Relaxed surfaces of Y3Ge6N11 (P4bm)

Miller indices refer to the conventional cell with roughly a = 10.4 Å, c = 5.2 Å. A slab's termination, or an adsorbate's site, needn't be the most stable one. Unless it was free, the lattice is the bulk crystal's, which may come from another functional.

A (111) slab (36 Ge, 66 N and 18 Y atoms), relaxed in r2SCAN with the first 40 atoms held:
120
Lattice="11.4615 0 0 2.2755 11.2334 0 0 0 27.5113" pbc="T T F"
N 6.774 8.332 11.826
N 4.918 10.601 11.826
Y 7.492 10.813 12.104
N 6.16 3.152 12.453
N 11.181 11.029 12.453
Ge 10.596 0.484 12.659
Ge 7.171 4.672 12.659
N 1.068 3.667 12.884
Ge 12.486 5.524 12.917
N 10.674 5.936 12.884
Ge 6.003 7.599 13.326
Ge 4.046 9.991 13.326
N 5.888 5.789 13.368
N 2.25 10.238 13.368
N 3.806 1.925 13.599
Y 3.975 4.517 13.628
Y 12.085 8.616 13.628
N 9.511 8.965 13.599
N 4.313 8.213 13.701
Ge 5.618 2.175 13.928
Ge 10.116 10.691 13.928
N 10.481 1.663 14.032
N 8.304 4.325 14.032
N 6.603 0.714 14.159
N 2.01 6.33 14.159
Ge 11.764 2.938 14.389
Ge 9.808 5.33 14.389
Ge 3.247 7.342 14.938
N 6.843 8.061 14.901
N 4.666 10.723 14.901
Ge 2.939 1.212 15.056
Ge 8.639 8.257 15.056
Y 8.568 2.32 15.152
N 5.661 3.443 15.286
N 11.367 10.482 15.286
N 10.753 4.107 15.381
N 1.436 2.148 15.565
N 9.259 6.597 15.565
Y 0.041 0.033 15.685
Y 6.909 5.65 15.685
N 5.389 0.696 7.736
N 8.62 10.76 7.736
N 11.249 1.21 8.266
Y 7.368 1.339 8.304
N 8.013 5.168 8.266
Ge 1.289 2.111 8.583
Ge 9.193 6.461 8.583
N 2.385 0.756 8.931
N 8.083 7.804 8.931
Ge 4.187 0.611 9.11
N 3.872 5.724 9.099
N 1.785 8.275 9.099
Ge 8.298 9.599 9.11
Ge 3.303 7.387 9.151
Y 6.286 6.355 9.423
N 4.655 8.493 9.369
Y 2.884 10.516 9.423
N 9.048 0.003 9.451
N 6.392 3.251 9.451
N 1.43 3.54 9.651
N 10.622 6.316 9.651
Ge 10.156 1.407 9.751
Ge 7.989 4.058 9.751
N 6.725 10.186 9.769
N 9.444 3.037 9.98
Ge 2.717 4.79 10.181
Ge 12.102 7.329 10.181
Ge 5.565 9.237 10.732
N 4.568 1.365 10.774
N 9.114 9.823 10.774
Ge 5.277 3.012 10.859
Y 11.01 4.317 10.866
Ge 10.868 10.191 10.859
N 11.421 0.979 11.088
N 7.82 5.382 11.088
N 1.513 5.924 11.107
N 3.755 3.971 11.396
N 11.506 8.509 11.396
Y 2.405 1.874 11.573
Y 9.183 7.602 11.573
N 4.508 6.442 15.991
N 2.616 8.756 15.991
Y 5.224 8.958 16.285
N 3.872 1.29 16.657
N 8.902 9.156 16.657
Ge 4.879 2.817 16.835
Ge 10.598 9.839 16.835
N 10.496 1.914 17.221
Ge 10.314 3.748 17.152
N 8.553 4.291 17.221
Ge 3.711 5.756 17.521
Ge 1.785 8.111 17.521
N 3.548 3.91 17.614
N 11.405 8.318 17.614
Y 1.625 2.577 17.71
N 1.984 6.309 17.661
Y 9.717 6.698 17.71
N 6.273 9.816 18.048
N 1.625 0.284 18.066
N 6.193 2.684 18.077
N 7.47 7.153 18.066
N 10.728 11.153 18.077
Ge 3.528 0.31 18.305
Ge 7.873 9.013 18.305
N 11.318 4.569 18.41
Ge 9.613 1.233 18.734
Ge 7.71 3.56 18.734
N 4.648 6.011 19.07
Ge 6.401 6.182 19.138
N 2.221 8.979 19.07
Ge 2.737 10.663 19.138
Y 6.566 0.683 19.245
Ge 12.581 5.601 19.197
N 4.222 1.409 19.552
Y 4.767 3.623 19.642
N 9.087 9.475 19.552
Y 11.366 9.57 19.642
N 8.355 2.146 19.657
N 10.572 0.256 19.955
N 6.943 4.694 19.955

A (110) slab (24 Ge, 44 N and 12 Y atoms), relaxed in r2SCAN with the first 32 atoms held:
80
Lattice="5.1069 0 0 0 14.5111 0 0 0 29.8111" pbc="T T F"
N 1.037 8.174 12.743
N 1.037 13.592 12.743
Ge 2.875 8.178 12.823
Ge 2.875 13.588 12.823
N 3.619 0.754 12.997
Ge 0.407 3.628 13.033
N 3.619 6.501 12.997
N 3.71 3.628 13.446
Y 0.041 10.883 13.925
Ge 2.875 2.082 13.983
N 1.037 2.162 13.987
N 1.037 5.093 13.987
Ge 2.875 5.173 13.983
N 3.619 9.164 14.151
N 3.619 12.603 14.151
Y 0.003 0 14.906
Y 0.003 7.256 14.906
N 3.619 1.908 15.66
N 3.619 5.347 15.66
Ge 2.875 9.338 15.828
N 1.037 9.418 15.824
N 1.037 12.349 15.824
Ge 2.875 12.429 15.828
Y 0.041 3.628 15.886
N 3.71 10.883 16.365
N 3.619 8.01 16.814
Ge 0.407 10.883 16.778
N 3.619 13.757 16.814
Ge 2.875 0.923 16.988
Ge 2.875 6.333 16.988
N 1.037 0.919 17.068
N 1.037 6.337 17.068
Y 0.253 14.352 8.104
N 3.193 9.576 8.242
N 4.002 12.662 8.242
Y 5.012 10.412 8.419
N 0.967 2.064 8.659
Ge 2.677 2.104 9.107
N 3.539 3.678 9.106
Ge 2.599 5.271 9.17
N 0.862 5.198 9.278
N 3.675 0.697 9.431
N 3.444 6.725 9.495
Ge 0.239 3.543 9.573
Ge 2.761 8.475 9.565
Ge 3.058 13.37 9.612
N 0.922 8.565 9.791
N 1.232 13.473 9.853
Y 5.076 6.577 11.077
N 3.698 8.751 11.246
N 0.597 3.092 11.294
Ge 0.47 12.574 11.307
N 3.789 13.056 11.256
Ge 0.394 9.264 11.378
Y 0.136 0.901 11.503
N 0.824 10.929 11.792
N 0.824 3.674 18.019
Y 0.136 8.157 18.308
Ge 0.394 2.008 18.434
Ge 0.47 5.318 18.504
N 0.597 10.348 18.517
N 3.698 1.496 18.566
N 3.789 5.801 18.555
Y 5.076 13.832 18.735
N 0.922 1.309 20.02
N 1.232 6.217 19.958
Ge 2.761 1.22 20.246
Ge 3.058 6.114 20.199
Ge 0.239 10.798 20.238
N 3.444 13.98 20.316
N 3.675 7.952 20.38
N 0.862 12.454 20.533
Ge 2.599 12.527 20.642
Ge 2.677 9.36 20.704
N 3.539 10.934 20.706
N 0.967 9.32 21.152
Y 5.012 3.156 21.392
N 3.193 2.32 21.569
N 4.002 5.407 21.569
Y 0.253 7.097 21.707

A (111) slab (36 Ge, 66 N and 18 Y atoms), relaxed in r2SCAN with the first 40 atoms held:
120
Lattice="11.4615 0 0 2.2755 11.2334 0 0 0 27.4803" pbc="T T F"
N 6.16 3.152 11.826
N 11.181 11.029 11.826
Ge 10.596 0.484 12.032
Ge 7.171 4.672 12.032
N 1.068 3.667 12.257
Ge 12.486 5.524 12.291
N 10.674 5.936 12.257
N 5.888 5.789 12.742
Ge 6.003 7.599 12.7
Ge 4.046 9.991 12.7
N 2.25 10.238 12.742
N 3.806 1.925 12.973
Y 3.975 4.517 13.002
Y 12.085 8.616 13.002
N 9.511 8.965 12.973
N 4.313 8.213 13.074
Ge 5.618 2.175 13.301
Ge 10.116 10.691 13.301
N 10.481 1.663 13.406
N 8.304 4.325 13.406
N 6.603 0.714 13.532
N 2.01 6.33 13.532
Ge 11.764 2.938 13.762
Ge 9.808 5.33 13.762
Ge 3.247 7.342 14.312
N 6.843 8.061 14.274
N 4.666 10.723 14.274
Ge 2.939 1.212 14.43
Ge 8.639 8.257 14.43
Y 8.568 2.32 14.526
N 5.661 3.443 14.66
N 11.367 10.482 14.66
N 10.753 4.107 14.754
N 1.436 2.148 14.938
N 9.259 6.597 14.938
Y 0.041 0.033 15.059
Y 6.909 5.65 15.059
N 4.498 6.472 15.376
N 2.643 8.741 15.376
Y 5.216 8.952 15.654
N 11.196 1.235 7.634
N 8.026 5.111 7.634
Ge 1.224 2.1 7.982
Ge 9.17 6.4 7.982
N 2.368 0.727 8.134
N 8.052 7.793 8.134
N 3.776 5.667 8.463
Ge 3.24 7.336 8.548
N 1.711 8.192 8.463
Ge 4.107 0.631 8.56
Ge 8.303 9.517 8.56
Y 6.178 6.154 8.725
N 4.593 8.443 8.738
Y 2.665 10.45 8.725
N 6.1 3.828 8.902
N 11.832 10.835 8.902
Ge 10.05 1.347 9.099
N 1.368 3.491 9.082
Ge 7.908 3.966 9.099
N 10.562 6.265 9.082
N 6.696 10.162 9.1
N 9.256 2.883 9.561
Ge 2.641 4.755 9.57
Ge 12.053 7.261 9.57
N 4.614 1.399 10.118
Ge 5.5 9.184 10.087
N 9.155 9.861 10.118
Ge 5.202 3.118 10.265
Y 10.879 4.21 10.341
Ge 10.957 10.096 10.265
N 11.418 1.108 10.492
N 7.946 5.354 10.492
N 1.478 5.895 10.493
N 3.64 3.941 10.826
N 11.454 8.402 10.826
Y 2.301 1.903 10.995
Y 9.19 7.494 10.995
N 6.749 8.323 11.178
N 4.904 10.579 11.178
Y 7.466 10.792 11.457
N 3.878 1.286 16.013
N 8.899 9.162 16.013
Ge 4.925 2.78 16.2
Ge 10.571 9.891 16.2
N 10.351 1.817 16.545
Ge 10.205 3.659 16.501
N 8.429 4.167 16.545
N 3.663 3.941 16.91
Ge 3.735 5.767 16.891
Ge 1.801 8.133 16.891
N 11.458 8.424 16.91
Y 1.643 2.76 17.133
Y 9.899 6.679 17.133
N 2.079 6.386 17.316
N 6.261 9.806 17.423
N 1.607 0.403 17.473
N 6.147 2.461 17.465
N 7.583 7.112 17.473
N 10.501 11.153 17.465
Ge 3.511 0.318 17.62
N 11.283 4.54 17.601
Ge 7.877 8.995 17.62
Ge 9.482 1.134 18.075
Ge 7.587 3.451 18.075
N 4.656 6.391 18.428
N 2.595 8.912 18.428
Ge 6.429 6.199 18.484
Ge 2.759 10.687 18.484
Ge 12.357 5.419 18.726
Y 6.541 0.663 18.769
N 4.166 1.374 18.939
N 9.043 9.427 18.939
N 8.367 2.156 19.08
Y 4.362 3.664 19.119
Y 11.326 9.164 19.119
N 10.435 0.013 19.179
N 6.678 4.608 19.179
N 2.351 4.62 19.466
N 11.863 7.004 19.466
Y 2.834 7.004 19.585

A (201) slab (36 Ge, 66 N and 18 Y atoms), relaxed in r2SCAN with the first 40 atoms held:
120
Lattice="10.2609 0 0 0 14.4778 0 0 0 25.7165" pbc="T T F"
N 3.248 6.701 11.269
N 1.883 13.94 11.269
Y 3.258 1.289 11.608
N 6.01 2.757 11.552
Y 1.872 8.528 11.608
N 9.382 9.996 11.552
Ge 3.006 5.016 11.896
Ge 2.125 12.255 11.896
N 0.879 2.209 12.098
N 4.251 9.448 12.098
Ge 6.372 1.1 12.312
Ge 9.02 8.339 12.312
N 7.013 5.544 12.421
N 8.378 12.783 12.421
Ge 5.951 4.091 12.816
Ge 9.441 11.33 12.816
Y 5.13 7.174 12.901
Y 0 14.413 12.901
N 8.082 1.288 13.014
N 1.533 5.1 12.991
N 7.309 8.527 13.014
N 3.597 12.339 12.991
N 4.314 4.788 13.173
N 0.816 12.027 13.173
N 5.13 0.42 13.388
Ge 0.82 3.467 13.438
N 0 7.659 13.388
Ge 4.31 10.706 13.438
N 9.445 3.821 14.136
Ge 1.241 6.58 14.064
N 5.947 11.06 14.136
Ge 3.889 13.819 14.064
Y 8.389 5.874 14.249
Y 7.003 13.113 14.249
N 2.179 0.042 14.255
N 2.952 7.281 14.255
Ge 8.136 2.543 14.358
N 6.664 3.637 14.447
Ge 7.255 9.781 14.358
N 8.728 10.876 14.447
N 3.298 3.25 7.556
N 1.832 10.489 7.556
N 10.145 6.181 8.288
N 5.247 13.42 8.288
Ge 2.946 1.799 8.421
Y 2.218 5.003 8.378
Ge 2.184 9.038 8.421
Y 2.913 12.242 8.378
N 6.764 1.971 8.542
N 8.627 9.21 8.542
N 4.184 5.736 8.589
N 0.946 12.974 8.589
Y 5.258 3.646 8.947
Y 10.133 10.885 8.947
Ge 9.086 4.962 8.98
Ge 6.305 12.201 8.98
Ge 5.804 0.547 9.058
Ge 9.587 7.786 9.058
N 1.461 1.469 9.377
N 3.669 8.708 9.377
N 7.363 4.856 9.489
N 8.029 12.095 9.489
N 4.183 1.214 9.584
N 0.948 8.453 9.584
N 9.87 3.56 9.669
N 5.521 10.799 9.669
Ge 4.352 7.034 9.771
Ge 0.778 14.273 9.771
Y 8.106 2.204 10.231
Y 7.286 9.443 10.231
Ge 1.061 2.919 10.441
Ge 4.069 10.158 10.441
N 2.705 3.803 10.543
N 2.426 11.042 10.543
N 9.467 0.22 10.592
N 5.925 7.459 10.592
Ge 7.246 6.219 10.72
Ge 8.145 13.458 10.72
N 6.624 0.059 10.773
N 8.768 7.298 10.773
N 1.955 3.066 14.838
N 3.175 10.305 14.838
Y 3.282 4.999 15.13
Y 1.848 12.238 15.13
Ge 2.068 1.37 15.531
N 5.856 6.125 15.477
Ge 3.062 8.609 15.531
N 9.536 13.364 15.477
N 0.642 5.919 15.699
N 4.488 13.158 15.699
N 8.255 1.734 16.03
N 7.136 8.972 16.03
Ge 6.409 4.476 16.096
Ge 8.983 11.714 16.096
Y 0.284 3.643 16.431
Y 4.847 10.882 16.431
Ge 9.488 0.383 16.572
Ge 5.903 7.622 16.572
N 0.695 1.382 16.702
N 3.55 1.401 16.721
N 1.581 8.64 16.721
N 4.436 8.621 16.702
N 8.165 4.686 16.931
Ge 0.561 7.22 16.907
N 7.227 11.925 16.931
Ge 4.57 14.459 16.907
N 5.577 3.404 17.349
N 2.525 4.246 17.314
N 9.814 10.643 17.349
N 2.605 11.485 17.314
Ge 3.805 3.096 17.427
Ge 1.326 10.335 17.427
Y 7.275 2.021 17.907
Ge 8.1 6.223 17.869
Y 8.116 9.26 17.907
Ge 7.292 13.462 17.869
N 5.848 0.069 18.129
N 9.543 7.308 18.129
N 8.632 0.08 18.222
N 6.759 7.319 18.222

A (211) slab (36 Ge, 66 N and 18 Y atoms), relaxed in r2SCAN with the first 46 atoms held:
120
Lattice="11.4615 0 0 -4.5509 13.744 0 0 0 25.4853" pbc="T T F"
N -1.207 5.757 10.772
Ge 1.452 10.82 10.783
N -1.908 13.728 10.842
Ge 4.089 12.667 10.894
N 2.292 12.445 11.009
N 3.885 5.153 11.063
N 8.478 8.215 11.397
Ge 7.841 1.937 11.625
Ge -1.303 12.183 11.68
N -0.026 1.24 11.807
Y 0.041 3.776 11.822
Ge 1.771 1.101 12.015
N 2.391 2.837 11.995
N 3.386 7.856 11.964
Ge -1.973 6.829 12.055
N 6.123 9.732 12.117
N -2.541 11.057 12.281
N 9.091 3.089 12.374
N 1.337 10.113 12.449
Ge 7.935 9.594 12.506
Ge 3.342 6.096 12.56
N 4.708 12.448 12.616
N 1.53 5.694 12.653
Y 6.293 7.272 12.932
N -0.053 12.795 12.911
N 7.236 0.928 13.063
N 8.205 5.981 13.07
Ge 2.62 9.008 13.176
N -0.84 7.577 13.258
Ge 5.257 10.855 13.288
Y 9.809 0.811 13.393
Y 2.359 12.168 13.529
Ge 8.32 4.244 13.581
Y -0.576 9.828 13.716
N 2.037 0.711 13.79
Ge 0.664 6.728 13.903
N 4.328 5.706 13.988
N 6.63 3.773 14.124
N 3.753 10.117 14.057
Ge 3.727 0.117 14.196
Y 2.941 3.367 14.177
N 7.979 8.799 14.185
Ge 6.364 1.965 14.308
N 0.367 3.026 14.256
N 4.567 1.742 14.422
N 1.609 8.195 14.477
N 2.254 2.421 5.517
N 2.171 1.796 6.409
N -1.186 5.053 7.953
Ge 5.313 12.731 8.121
N -2.401 11.992 8.354
Ge 0.645 9.224 8.568
Y 2.044 0.373 8.719
N 0.263 7.551 8.72
Ge -1.001 11.074 8.738
Ge -0.021 4.01 8.758
N 8.438 6.781 8.784
N 3.84 7.17 8.945
N 6.119 4.693 9.027
Ge -1.248 6.597 8.967
N 6.774 13.724 8.975
N 6.823 9.478 9.204
N 3.813 2.375 9.41
Ge 5.441 3.147 9.465
Y 8.469 4.564 9.472
N 10.372 2.874 9.624
N 2.079 9.61 9.557
N 4.937 11.664 9.627
N 1.437 4.45 9.694
Ge 4.993 6.032 9.725
Ge 7.509 7.931 9.818
Y 4.686 9.023 9.98
Y 2.039 6.826 10.079
Y 7.224 11.328 10.08
Ge 10.582 1.168 10.182
N -0.187 11.593 10.295
N 6.466 2.134 10.491
Ge 2.915 3.661 10.474
N 8.892 0.72 10.689
N 6.1 7.081 10.708
Y 5.241 0.344 11.027
N 6.202 11.211 14.884
Ge 0.881 1.439 15.086
N 9.215 4.353 15.148
Ge 5.557 4.891 15.082
Y -2.281 6.919 15.205
N 0.901 10.964 15.238
N 10.852 0.505 15.28
Ge -0.484 4.149 15.402
N 0.179 5.849 15.403
Ge 7.219 9.801 15.557
N 3.821 12.625 15.799
N 6.799 5.995 15.901
N -1.073 13.238 15.933
Ge 1.304 9.181 16.016
Ge 5.725 12.693 16.001
N 6.862 1.682 16.114
N 4.423 3.943 16.259
N -0.518 8.59 16.265
Y 4.117 10.211 16.443
N 2.04 2.001 16.504
Ge 0.225 12.047 16.544
N 6.002 8.884 16.6
N -2.884 10.511 16.586
Ge 2.691 13.74 16.603
Y 4.526 1.535 16.725
Ge 5.849 7.168 16.913
Ge -1.258 10.023 17.077
Y 8.507 4.477 17.204
N -0.45 3.812 17.273
N 2.478 9.156 17.289
Ge 1.269 3.374 17.436
N -2.073 6.311 17.441
Y -3.045 12.59 17.353
Ge 3.778 5.122 17.497
Y 0.046 6.431 17.519
N 1.2 13.27 17.503
N 6.401 12.37 17.594
N 4.625 6.555 18.049
N 2.143 4.764 18.147
